Relaxed surfaces of BiInLu2S6 (C2/m)

Miller indices refer to the conventional cell with roughly a = 6.7 Å, b = 11.7 Å, c = 12.6 Å, beta = 100.3°. A slab's termination, or an adsorbate's site, needn't be the most stable one. Unless it was free, the lattice is the bulk crystal's, which may come from another functional.

A (001) slab (2 Bi, 2 In, 4 Lu and 12 S atoms), relaxed in r2SCAN+rVV10:
20
Lattice="6.6531 0 0 3.3266 6.0166 0 0 0 24.8882" pbc="T T F"
S 7.688 2.143 7.603
S 4.362 3.873 7.603
S 4.321 0 7.904
In 1.925 0 8.407
Lu 5.527 2.015 9.058
Lu 8.854 4.002 9.058
S 0.244 0 10.458
S 3.418 2.238 10.802
S 6.745 3.778 10.802
Bi 1.19 1.946 12.444
Bi 4.517 4.071 12.444
S 5.616 2.238 14.086
S 2.289 3.778 14.086
S 2.137 0 14.43
Lu 3.506 2.015 15.831
Lu 6.833 4.002 15.831
In 0.455 0 16.481
S 4.712 0 16.984
S 1.345 2.143 17.285
S 4.672 3.873 17.285

A (001) slab (4 Bi, 4 In, 8 Lu and 24 S atoms), relaxed in r2SCAN+rVV10 with the first 22 atoms held:
40
Lattice="6.6531 0 0 3.3266 6.0166 0 0 0 37.4992" pbc="T T F"
Bi 1.19 1.95 12.444
Bi 4.517 4.066 12.444
S 5.614 2.233 14.088
S 2.288 3.783 14.088
S 2.142 0 14.414
Lu 3.503 2.012 15.827
Lu 6.829 4.005 15.827
In 0.44 0 16.456
S 4.7 0 17.003
S 1.335 2.136 17.268
S 4.662 3.881 17.268
S 5.562 2.136 20.231
S 2.236 3.881 20.231
S 2.197 0 20.496
In 6.458 0 21.043
Lu 3.395 2.012 21.672
Lu 6.721 4.005 21.672
S 4.755 0 23.085
S 1.283 2.233 23.411
S 4.609 3.783 23.411
Bi 5.707 1.95 25.055
Bi 2.381 4.066 25.055
S 7.689 2.143 7.604
S 4.363 3.874 7.604
S 4.323 0 7.904
In 1.927 0 8.408
Lu 5.529 2.014 9.059
Lu 8.855 4.002 9.059
S 0.246 0 10.462
S 3.418 2.237 10.802
S 6.745 3.78 10.802
S 3.479 2.237 26.697
S 6.805 3.78 26.697
S 6.651 0 27.037
Lu 1.369 2.014 28.441
Lu 4.695 4.002 28.441
In 4.97 0 29.091
S 2.574 0 29.595
S 5.861 2.143 29.895
S 2.535 3.874 29.895
